Relaxed structures from a DFT study of these cases:
- a 2-atom Cu cluster on bare ZrN(100)
- a single Cu adatom on bare ZrN(100)
- a 3-atom Cu cluster on bare ZrN(100)
- a 4-atom Cu cluster on bare ZrN(100)
- a 5-atom Cu cluster on bare ZrN(100)
- a 6-atom Cu cluster on bare ZrN(100)

They can include metastable forms and reference structures, such as a clean host or a free molecule. Learned potentials proposed many of the starting structures, and made any amorphous part.

A slab (Cu6N52Zr52), relaxed in r2SCAN+rVV10 with the first 52 atoms held:
110
Lattice="11.6696 0 0 0 11.6696 0 0 0 25.4" pbc="T T F"
N 0 0 2
Zr 2.244 0.449 2
N 4.488 0.898 2
Zr 6.732 1.346 2
N 8.977 1.795 2
Zr 11.221 2.244 2
N 1.795 2.693 2
Zr 4.04 3.142 2
N 6.284 3.591 2
Zr 8.528 4.04 2
N 10.772 4.488 2
Zr 1.346 4.937 2
N 3.591 5.386 2
Zr 5.835 5.835 2
N 8.079 6.284 2
Zr 10.323 6.732 2
N 0.898 7.181 2
Zr 3.142 7.63 2
N 5.386 8.079 2
Zr 7.63 8.528 2
N 9.874 8.977 2
Zr 0.449 9.425 2
N 2.693 9.874 2
Zr 4.937 10.323 2
N 7.181 10.772 2
Zr 9.425 11.221 2
Zr 0 0 4.289
N 2.244 0.449 4.289
Zr 4.488 0.898 4.289
N 6.732 1.346 4.289
Zr 8.977 1.795 4.289
N 11.221 2.244 4.289
Zr 1.795 2.693 4.289
N 4.04 3.142 4.289
Zr 6.284 3.591 4.289
N 8.528 4.04 4.289
Zr 10.772 4.488 4.289
N 1.346 4.937 4.289
Zr 3.591 5.386 4.289
N 5.835 5.835 4.289
Zr 8.079 6.284 4.289
N 10.323 6.732 4.289
Zr 0.898 7.181 4.289
N 3.142 7.63 4.289
Zr 5.386 8.079 4.289
N 7.63 8.528 4.289
Zr 9.874 8.977 4.289
N 0.449 9.425 4.289
Zr 2.693 9.874 4.289
N 4.937 10.323 4.289
Zr 7.181 10.772 4.289
N 9.425 11.221 4.289
Zr 2.247 0.445 6.569
Zr 6.729 1.35 6.569
N 8.973 1.797 6.599
Zr 11.218 2.244 6.576
N 1.798 2.699 6.633
Zr 4.046 3.147 6.602
N 6.279 3.591 6.639
Zr 8.52 4.042 6.572
N 10.774 4.49 6.609
Zr 1.352 4.948 6.565
N 3.583 5.389 6.646
Zr 5.83 5.829 6.584
Zr 10.323 6.732 6.568
Zr 3.146 7.636 6.584
N 5.393 8.075 6.646
Zr 7.625 8.517 6.565
N 9.872 8.974 6.609
Zr 0.457 9.423 6.572
N 2.698 9.874 6.639
Zr 4.93 10.318 6.602
N 7.179 10.766 6.633
Zr 9.428 11.221 6.576
N 0.004 11.668 6.599
N 4.488 0.898 6.675
N 8.076 6.28 6.657
N 0.9 7.185 6.657
Zr 11.648 0.009 8.774
Zr 8.998 1.786 8.774
Zr 1.757 2.686 8.806
Zr 10.767 4.481 8.779
N 1.317 4.937 8.846
N 5.839 5.831 8.753
N 3.138 7.634 8.752
N 7.659 8.528 8.847
Zr 9.88 8.984 8.779
Zr 7.22 10.779 8.806
N 2.227 0.459 8.883
Zr 4.489 0.898 8.864
N 6.75 1.337 8.883
N 11.22 2.25 8.936
N 3.999 3.094 8.868
Zr 6.356 3.561 8.871
N 8.545 4.024 8.889
Zr 3.512 5.414 8.921
Zr 8.124 6.282 8.863
N 10.323 6.732 8.934
Zr 0.853 7.183 8.863
Zr 5.465 8.051 8.921
N 0.432 9.441 8.889
Zr 2.62 9.904 8.871
N 4.978 10.371 8.868
N 9.426 11.215 8.936
Cu 5.818 5.646 10.711
Cu 3.158 7.818 10.711
Cu 4.392 3.624 10.77
Cu 4.584 9.841 10.771
Cu 3.707 5.74 11.723
Cu 5.269 7.725 11.722

A slab (Cu6N52Zr52), relaxed in r2SCAN+rVV10 with the first 52 atoms held:
110
Lattice="11.6696 0 0 0 11.6696 0 0 0 25.4" pbc="T T F"
N 0 0 2
Zr 2.244 0.449 2
N 4.488 0.898 2
Zr 6.732 1.346 2
N 8.977 1.795 2
Zr 11.221 2.244 2
N 1.795 2.693 2
Zr 4.04 3.142 2
N 6.284 3.591 2
Zr 8.528 4.04 2
N 10.772 4.488 2
Zr 1.346 4.937 2
N 3.591 5.386 2
Zr 5.835 5.835 2
N 8.079 6.284 2
Zr 10.323 6.732 2
N 0.898 7.181 2
Zr 3.142 7.63 2
N 5.386 8.079 2
Zr 7.63 8.528 2
N 9.874 8.977 2
Zr 0.449 9.425 2
N 2.693 9.874 2
Zr 4.937 10.323 2
N 7.181 10.772 2
Zr 9.425 11.221 2
Zr 0 0 4.289
N 2.244 0.449 4.289
Zr 4.488 0.898 4.289
N 6.732 1.346 4.289
Zr 8.977 1.795 4.289
N 11.221 2.244 4.289
Zr 1.795 2.693 4.289
N 4.04 3.142 4.289
Zr 6.284 3.591 4.289
N 8.528 4.04 4.289
Zr 10.772 4.488 4.289
N 1.346 4.937 4.289
Zr 3.591 5.386 4.289
N 5.835 5.835 4.289
Zr 8.079 6.284 4.289
N 10.323 6.732 4.289
Zr 0.898 7.181 4.289
N 3.142 7.63 4.289
Zr 5.386 8.079 4.289
N 7.63 8.528 4.289
Zr 9.874 8.977 4.289
N 0.449 9.425 4.289
Zr 2.693 9.874 4.289
N 4.937 10.323 4.289
Zr 7.181 10.772 4.289
N 9.425 11.221 4.289
N 0.005 0.004 6.638
Zr 2.24 0.447 6.566
N 4.49 0.895 6.636
Zr 6.746 1.34 6.608
N 8.981 1.801 6.637
Zr 11.223 2.245 6.58
N 1.791 2.691 6.648
Zr 4.037 3.145 6.573
N 6.288 3.584 6.634
Zr 8.532 4.03 6.563
N 10.773 4.486 6.648
Zr 1.345 4.934 6.571
N 3.585 5.384 6.603
Zr 5.828 5.83 6.576
N 8.078 6.277 6.609
Zr 10.323 6.734 6.564
N 0.892 7.184 6.63
Zr 3.14 7.625 6.576
N 5.386 8.076 6.6
Zr 7.632 8.534 6.57
N 9.874 8.979 6.639
Zr 0.435 9.433 6.609
N 2.688 9.873 6.634
Zr 4.939 10.319 6.569
N 7.182 10.776 6.638
Zr 9.428 11.225 6.585
N 11.222 2.243 8.746
N 2.277 0.455 8.845
Zr 4.469 0.89 8.805
Zr 6.276 3.615 8.813
N 8.517 4.067 8.839
Zr 3.592 5.39 8.779
Zr 8.063 6.273 8.775
Zr 0.904 7.16 8.804
Zr 5.377 8.055 8.775
Zr 2.718 9.869 8.81
N 9.423 11.219 8.75
Zr 0.05 0.036 8.904
N 6.687 1.36 8.894
Zr 8.995 1.85 8.904
Zr 1.83 2.712 8.859
N 4.04 3.139 8.921
Zr 10.768 4.527 8.857
N 1.363 4.959 8.876
N 5.83 5.826 8.933
N 10.31 6.72 8.906
N 3.134 7.62 8.921
N 7.611 8.507 8.897
Zr 9.819 8.917 8.857
N 0.479 9.384 8.897
N 4.928 10.304 8.906
Zr 7.143 10.698 8.857
Cu 11.286 2.344 10.678
Cu 9.395 11.177 10.715
Cu 7.299 0.997 10.767
Cu 11.575 9.817 10.77
Cu 11.391 0.282 11.774
Cu 9.34 1.651 11.771

A slab (Cu6N52Zr52), relaxed in r2SCAN+rVV10 with the first 52 atoms held:
110
Lattice="11.6696 0 0 0 11.6696 0 0 0 25.4" pbc="T T F"
N 0 0 2
Zr 2.244 0.449 2
N 4.488 0.898 2
Zr 6.732 1.346 2
N 8.977 1.795 2
Zr 11.221 2.244 2
N 1.795 2.693 2
Zr 4.04 3.142 2
N 6.284 3.591 2
Zr 8.528 4.04 2
N 10.772 4.488 2
Zr 1.346 4.937 2
N 3.591 5.386 2
Zr 5.835 5.835 2
N 8.079 6.284 2
Zr 10.323 6.732 2
N 0.898 7.181 2
Zr 3.142 7.63 2
N 5.386 8.079 2
Zr 7.63 8.528 2
N 9.874 8.977 2
Zr 0.449 9.425 2
N 2.693 9.874 2
Zr 4.937 10.323 2
N 7.181 10.772 2
Zr 9.425 11.221 2
Zr 0 0 4.289
N 2.244 0.449 4.289
Zr 4.488 0.898 4.289
N 6.732 1.346 4.289
Zr 8.977 1.795 4.289
N 11.221 2.244 4.289
Zr 1.795 2.693 4.289
N 4.04 3.142 4.289
Zr 6.284 3.591 4.289
N 8.528 4.04 4.289
Zr 10.772 4.488 4.289
N 1.346 4.937 4.289
Zr 3.591 5.386 4.289
N 5.835 5.835 4.289
Zr 8.079 6.284 4.289
N 10.323 6.732 4.289
Zr 0.898 7.181 4.289
N 3.142 7.63 4.289
Zr 5.386 8.079 4.289
N 7.63 8.528 4.289
Zr 9.874 8.977 4.289
N 0.449 9.425 4.289
Zr 2.693 9.874 4.289
N 4.937 10.323 4.289
Zr 7.181 10.772 4.289
N 9.425 11.221 4.289
Zr 2.248 0.454 6.576
N 4.492 0.901 6.61
Zr 6.737 1.348 6.574
Zr 11.221 2.245 6.589
Zr 4.037 3.139 6.569
Zr 8.525 4.037 6.579
N 10.769 4.49 6.598
Zr 1.347 4.935 6.589
N 3.594 5.385 6.641
Zr 5.845 5.837 6.57
Zr 10.324 6.736 6.58
Zr 3.143 7.634 6.573
N 5.391 8.074 6.611
Zr 7.633 8.518 6.575
Zr 0.449 9.416 6.569
N 2.69 9.878 6.604
Zr 4.94 10.324 6.585
N 7.186 10.768 6.609
Zr 9.423 11.217 6.566
N 0 11.667 6.641
N 8.976 1.792 6.654
N 1.795 2.693 6.671
N 6.285 3.592 6.655
N 8.077 6.285 6.653
N 0.9 7.181 6.653
N 9.876 8.973 6.654
Zr 4.499 0.882 8.784
N 11.225 2.183 8.809
Zr 6.269 3.579 8.847
N 8.51 4.057 8.77
Zr 10.746 4.505 8.805
N 1.404 4.96 8.81
Zr 3.625 5.397 8.813
N 10.297 6.739 8.77
Zr 5.379 8.095 8.785
Zr 9.864 8.992 8.847
Zr 2.714 9.886 8.779
Zr 7.165 10.759 8.781
Zr 0.016 11.636 8.813
N 2.249 0.449 8.91
N 6.725 1.33 8.889
Zr 8.956 1.739 8.887
Zr 1.824 2.674 8.902
N 4.047 3.139 8.909
N 5.825 5.837 8.89
Zr 8.041 6.306 8.934
Zr 0.941 7.224 8.888
N 3.149 7.636 8.912
N 7.623 8.539 8.887
N 0.463 9.435 8.889
N 4.941 10.324 8.942
N 9.425 11.207 8.912
Cu 11.115 2.695 10.718
Cu 8.768 3.833 10.707
Cu 0.887 4.866 10.718
Cu 10.601 6.589 10.706
Cu 8.555 5.963 11.722
Cu 10.593 4.606 11.974

A slab (Cu6N52Zr52), relaxed in RPBE with the first 52 atoms held:
110
Lattice="11.6696 0 0 0 11.6696 0 0 0 25.4" pbc="T T F"
N 0 0 2
Zr 2.244 0.449 2
N 4.488 0.898 2
Zr 6.732 1.346 2
N 8.977 1.795 2
Zr 11.221 2.244 2
N 1.795 2.693 2
Zr 4.04 3.142 2
N 6.284 3.591 2
Zr 8.528 4.04 2
N 10.772 4.488 2
Zr 1.346 4.937 2
N 3.591 5.386 2
Zr 5.835 5.835 2
N 8.079 6.284 2
Zr 10.323 6.732 2
N 0.898 7.181 2
Zr 3.142 7.63 2
N 5.386 8.079 2
Zr 7.63 8.528 2
N 9.874 8.977 2
Zr 0.449 9.425 2
N 2.693 9.874 2
Zr 4.937 10.323 2
N 7.181 10.772 2
Zr 9.425 11.221 2
Zr 0 0 4.289
N 2.244 0.449 4.289
Zr 4.488 0.898 4.289
N 6.732 1.346 4.289
Zr 8.977 1.795 4.289
N 11.221 2.244 4.289
Zr 1.795 2.693 4.289
N 4.04 3.142 4.289
Zr 6.284 3.591 4.289
N 8.528 4.04 4.289
Zr 10.772 4.488 4.289
N 1.346 4.937 4.289
Zr 3.591 5.386 4.289
N 5.835 5.835 4.289
Zr 8.079 6.284 4.289
N 10.323 6.732 4.289
Zr 0.898 7.181 4.289
N 3.142 7.63 4.289
Zr 5.386 8.079 4.289
N 7.63 8.528 4.289
Zr 9.874 8.977 4.289
N 0.449 9.425 4.289
Zr 2.693 9.874 4.289
N 4.937 10.323 4.289
Zr 7.181 10.772 4.289
N 9.425 11.221 4.289
Zr 2.246 0.445 6.609
Zr 6.731 1.351 6.609
N 8.974 1.797 6.626
Zr 11.219 2.244 6.613
Zr 4.045 3.147 6.638
Zr 8.52 4.042 6.614
N 10.775 4.49 6.635
Zr 1.354 4.946 6.609
Zr 5.828 5.832 6.631
Zr 10.323 6.732 6.607
Zr 3.148 7.633 6.631
Zr 7.622 8.519 6.609
N 9.871 8.975 6.635
Zr 0.457 9.423 6.614
Zr 4.931 10.318 6.638
Zr 9.428 11.221 6.613
N 0.002 11.668 6.626
N 4.488 0.898 6.704
N 1.799 2.697 6.653
N 6.278 3.593 6.67
N 3.587 5.389 6.686
N 8.074 6.281 6.682
N 0.903 7.184 6.682
N 5.39 8.076 6.686
N 2.698 9.872 6.67
N 7.178 10.768 6.653
Zr 11.649 0.007 8.827
Zr 8.997 1.788 8.827
Zr 10.766 4.48 8.831
N 5.836 5.835 8.844
N 3.141 7.63 8.844
Zr 9.88 8.985 8.831
Zr 4.488 0.898 8.919
Zr 1.757 2.682 8.851
N 3.998 3.1 8.937
Zr 6.351 3.562 8.924
N 1.321 4.934 8.936
Zr 8.127 6.284 8.91
Zr 0.85 7.181 8.91
N 7.655 8.531 8.936
Zr 2.626 9.903 8.924
N 4.978 10.365 8.937
Zr 7.22 10.783 8.851
N 2.226 0.457 8.963
N 6.751 1.338 8.963
N 11.218 2.247 9.01
N 8.544 4.025 8.972
Zr 3.519 5.402 8.994
N 10.323 6.732 9.017
Zr 5.457 8.063 8.995
N 0.433 9.44 8.972
N 9.428 11.218 9.01
Cu 4.414 3.559 10.943
Cu 5.846 5.645 10.871
Cu 3.131 7.82 10.871
Cu 4.563 9.905 10.943
Cu 3.671 5.705 11.93
Cu 5.306 7.759 11.931

A slab (Cu6N52Zr52), relaxed in PBEsol with the first 52 atoms held:
110
Lattice="11.6696 0 0 0 11.6696 0 0 0 25.4" pbc="T T F"
N 0 0 2
Zr 2.244 0.449 2
N 4.488 0.898 2
Zr 6.732 1.346 2
N 8.977 1.795 2
Zr 11.221 2.244 2
N 1.795 2.693 2
Zr 4.04 3.142 2
N 6.284 3.591 2
Zr 8.528 4.04 2
N 10.772 4.488 2
Zr 1.346 4.937 2
N 3.591 5.386 2
Zr 5.835 5.835 2
N 8.079 6.284 2
Zr 10.323 6.732 2
N 0.898 7.181 2
Zr 3.142 7.63 2
N 5.386 8.079 2
Zr 7.63 8.528 2
N 9.874 8.977 2
Zr 0.449 9.425 2
N 2.693 9.874 2
Zr 4.937 10.323 2
N 7.181 10.772 2
Zr 9.425 11.221 2
Zr 0 0 4.289
N 2.244 0.449 4.289
Zr 4.488 0.898 4.289
N 6.732 1.346 4.289
Zr 8.977 1.795 4.289
N 11.221 2.244 4.289
Zr 1.795 2.693 4.289
N 4.04 3.142 4.289
Zr 6.284 3.591 4.289
N 8.528 4.04 4.289
Zr 10.772 4.488 4.289
N 1.346 4.937 4.289
Zr 3.591 5.386 4.289
N 5.835 5.835 4.289
Zr 8.079 6.284 4.289
N 10.323 6.732 4.289
Zr 0.898 7.181 4.289
N 3.142 7.63 4.289
Zr 5.386 8.079 4.289
N 7.63 8.528 4.289
Zr 9.874 8.977 4.289
N 0.449 9.425 4.289
Zr 2.693 9.874 4.289
N 4.937 10.323 4.289
Zr 7.181 10.772 4.289
N 9.425 11.221 4.289
Zr 2.246 0.447 6.548
Zr 6.731 1.349 6.548
Zr 11.218 2.244 6.55
Zr 1.352 4.948 6.547
Zr 10.323 6.732 6.543
Zr 7.625 8.517 6.547
Zr 0.456 9.424 6.55
Zr 9.428 11.221 6.55
N 0.002 0 6.572
N 4.488 0.898 6.636
N 8.975 1.796 6.572
N 1.797 2.699 6.598
Zr 4.047 3.148 6.584
N 6.281 3.59 6.604
Zr 8.521 4.041 6.55
N 10.774 4.49 6.579
N 3.584 5.391 6.61
Zr 5.831 5.828 6.563
N 8.078 6.28 6.619
N 0.899 7.185 6.619
Zr 3.146 7.637 6.563
N 5.392 8.074 6.61
N 9.872 8.975 6.579
N 2.696 9.875 6.604
Zr 4.93 10.316 6.584
N 7.179 10.766 6.598
Zr 11.649 0.009 8.727
Zr 8.998 1.786 8.727
Zr 10.767 4.481 8.731
N 5.847 5.829 8.728
N 3.13 7.636 8.728
Zr 9.879 8.984 8.73
Zr 4.488 0.898 8.802
Zr 1.756 2.687 8.752
N 3.996 3.091 8.846
Zr 6.36 3.559 8.808
N 1.314 4.936 8.826
Zr 8.127 6.282 8.799
Zr 0.85 7.183 8.8
N 7.662 8.529 8.827
Zr 2.616 9.906 8.808
N 4.981 10.374 8.846
Zr 7.221 10.778 8.752
N 2.224 0.46 8.854
N 6.752 1.335 8.854
N 11.217 2.248 8.884
N 8.548 4.024 8.858
Zr 3.51 5.416 8.855
N 10.323 6.732 8.888
Zr 5.466 8.049 8.855
N 0.429 9.441 8.857
N 9.429 11.217 8.884
Cu 4.393 3.636 10.704
Cu 5.817 5.648 10.651
Cu 3.159 7.816 10.651
Cu 4.584 9.828 10.704
Cu 3.71 5.743 11.668
Cu 5.266 7.722 11.668

A slab (Cu6N52Zr52), relaxed in RPBE with the first 52 atoms held:
110
Lattice="11.6696 0 0 0 11.6696 0 0 0 25.4" pbc="T T F"
N 0 0 2
Zr 2.244 0.449 2
N 4.488 0.898 2
Zr 6.732 1.346 2
N 8.977 1.795 2
Zr 11.221 2.244 2
N 1.795 2.693 2
Zr 4.04 3.142 2
N 6.284 3.591 2
Zr 8.528 4.04 2
N 10.772 4.488 2
Zr 1.346 4.937 2
N 3.591 5.386 2
Zr 5.835 5.835 2
N 8.079 6.284 2
Zr 10.323 6.732 2
N 0.898 7.181 2
Zr 3.142 7.63 2
N 5.386 8.079 2
Zr 7.63 8.528 2
N 9.874 8.977 2
Zr 0.449 9.425 2
N 2.693 9.874 2
Zr 4.937 10.323 2
N 7.181 10.772 2
Zr 9.425 11.221 2
Zr 0 0 4.289
N 2.244 0.449 4.289
Zr 4.488 0.898 4.289
N 6.732 1.346 4.289
Zr 8.977 1.795 4.289
N 11.221 2.244 4.289
Zr 1.795 2.693 4.289
N 4.04 3.142 4.289
Zr 6.284 3.591 4.289
N 8.528 4.04 4.289
Zr 10.772 4.488 4.289
N 1.346 4.937 4.289
Zr 3.591 5.386 4.289
N 5.835 5.835 4.289
Zr 8.079 6.284 4.289
N 10.323 6.732 4.289
Zr 0.898 7.181 4.289
N 3.142 7.63 4.289
Zr 5.386 8.079 4.289
N 7.63 8.528 4.289
Zr 9.874 8.977 4.289
N 0.449 9.425 4.289
Zr 2.693 9.874 4.289
N 4.937 10.323 4.289
Zr 7.181 10.772 4.289
N 9.425 11.221 4.289
Zr 2.249 0.452 6.615
N 4.492 0.9 6.635
Zr 6.737 1.347 6.614
Zr 11.22 2.246 6.629
Zr 4.038 3.139 6.608
Zr 8.528 4.039 6.623
N 10.77 4.49 6.636
Zr 1.346 4.936 6.63
Zr 5.844 5.837 6.611
Zr 10.324 6.733 6.623
Zr 3.143 7.634 6.613
N 5.39 8.075 6.636
Zr 7.631 8.52 6.615
Zr 0.45 9.418 6.609
N 2.691 9.877 6.63
Zr 4.939 10.324 6.624
N 7.185 10.768 6.634
Zr 9.423 11.218 6.604
N 0.001 -0.001 6.666
N 8.977 1.794 6.678
N 1.795 2.694 6.694
N 6.287 3.592 6.678
N 3.593 5.385 6.665
N 8.078 6.285 6.68
N 0.899 7.181 6.678
N 9.875 8.971 6.678
Zr 4.498 0.883 8.836
Zr 5.379 8.095 8.838
Zr 2.712 9.885 8.832
Zr 7.166 10.761 8.833
Zr 8.955 1.74 8.931
N 11.227 2.195 8.895
Zr 1.829 2.67 8.941
Zr 6.265 3.579 8.893
N 8.516 4.057 8.859
Zr 10.752 4.502 8.871
N 1.393 4.952 8.895
Zr 3.624 5.396 8.863
N 10.301 6.735 8.858
Zr 0.94 7.225 8.932
Zr 9.864 8.996 8.893
Zr 0.015 11.637 8.863
N 2.251 0.445 8.993
N 6.723 1.329 8.971
N 4.048 3.138 8.995
N 5.824 5.838 8.975
Zr 8.039 6.307 8.982
N 3.151 7.637 8.992
N 7.622 8.54 8.968
N 0.463 9.436 8.974
N 4.941 10.324 9.017
N 9.424 11.208 8.995
Cu 11.104 2.674 10.879
Cu 8.729 3.827 10.859
Cu 0.903 4.886 10.878
Cu 10.591 6.628 10.857
Cu 8.473 6.019 11.913
Cu 10.573 4.621 12.201

A slab (Cu6N52Zr52), relaxed in PBEsol with the first 52 atoms held:
110
Lattice="11.6696 0 0 0 11.6696 0 0 0 25.4" pbc="T T F"
N 0 0 2
Zr 2.244 0.449 2
N 4.488 0.898 2
Zr 6.732 1.346 2
N 8.977 1.795 2
Zr 11.221 2.244 2
N 1.795 2.693 2
Zr 4.04 3.142 2
N 6.284 3.591 2
Zr 8.528 4.04 2
N 10.772 4.488 2
Zr 1.346 4.937 2
N 3.591 5.386 2
Zr 5.835 5.835 2
N 8.079 6.284 2
Zr 10.323 6.732 2
N 0.898 7.181 2
Zr 3.142 7.63 2
N 5.386 8.079 2
Zr 7.63 8.528 2
N 9.874 8.977 2
Zr 0.449 9.425 2
N 2.693 9.874 2
Zr 4.937 10.323 2
N 7.181 10.772 2
Zr 9.425 11.221 2
Zr 0 0 4.289
N 2.244 0.449 4.289
Zr 4.488 0.898 4.289
N 6.732 1.346 4.289
Zr 8.977 1.795 4.289
N 11.221 2.244 4.289
Zr 1.795 2.693 4.289
N 4.04 3.142 4.289
Zr 6.284 3.591 4.289
N 8.528 4.04 4.289
Zr 10.772 4.488 4.289
N 1.346 4.937 4.289
Zr 3.591 5.386 4.289
N 5.835 5.835 4.289
Zr 8.079 6.284 4.289
N 10.323 6.732 4.289
Zr 0.898 7.181 4.289
N 3.142 7.63 4.289
Zr 5.386 8.079 4.289
N 7.63 8.528 4.289
Zr 9.874 8.977 4.289
N 0.449 9.425 4.289
Zr 2.693 9.874 4.289
N 4.937 10.323 4.289
Zr 7.181 10.772 4.289
N 9.425 11.221 4.289
Zr 4.038 3.139 6.548
Zr 0.45 9.418 6.549
Zr 9.422 11.216 6.544
Zr 2.249 0.451 6.553
N 4.491 0.9 6.579
Zr 6.735 1.346 6.553
N 8.975 1.792 6.615
Zr 11.219 2.245 6.57
N 1.795 2.692 6.629
N 6.285 3.592 6.615
Zr 8.524 4.038 6.557
N 10.768 4.491 6.562
Zr 1.346 4.937 6.57
N 3.593 5.385 6.604
Zr 5.843 5.838 6.551
N 8.077 6.285 6.617
Zr 10.324 6.737 6.557
N 0.901 7.182 6.614
Zr 3.146 7.635 6.55
N 5.391 8.077 6.581
Zr 7.631 8.521 6.555
N 9.875 8.973 6.614
N 2.692 9.877 6.575
Zr 4.94 10.324 6.557
N 7.184 10.769 6.578
N -0.001 11.668 6.604
Zr 4.498 0.884 8.734
N 8.504 4.052 8.744
Zr 10.743 4.507 8.74
N 10.301 6.747 8.743
Zr 5.381 8.094 8.737
Zr 2.712 9.885 8.731
Zr 7.166 10.76 8.732
Zr 8.953 1.737 8.815
N 11.228 2.18 8.791
Zr 1.828 2.67 8.823
Zr 6.264 3.58 8.784
N 1.406 4.956 8.791
Zr 3.626 5.397 8.758
Zr 0.943 7.227 8.816
Zr 9.863 8.996 8.784
Zr 0.014 11.634 8.757
N 2.251 0.446 8.873
N 6.723 1.33 8.857
N 4.046 3.137 8.874
N 5.824 5.839 8.86
Zr 8.039 6.308 8.86
N 3.152 7.639 8.871
N 7.621 8.542 8.856
N 0.464 9.435 8.859
N 4.94 10.324 8.89
N 9.422 11.208 8.872
Cu 10.587 6.578 10.649
Cu 11.087 2.708 10.663
Cu 8.773 3.852 10.65
Cu 0.866 4.887 10.663
Cu 8.554 5.966 11.696
Cu 10.584 4.613 11.939
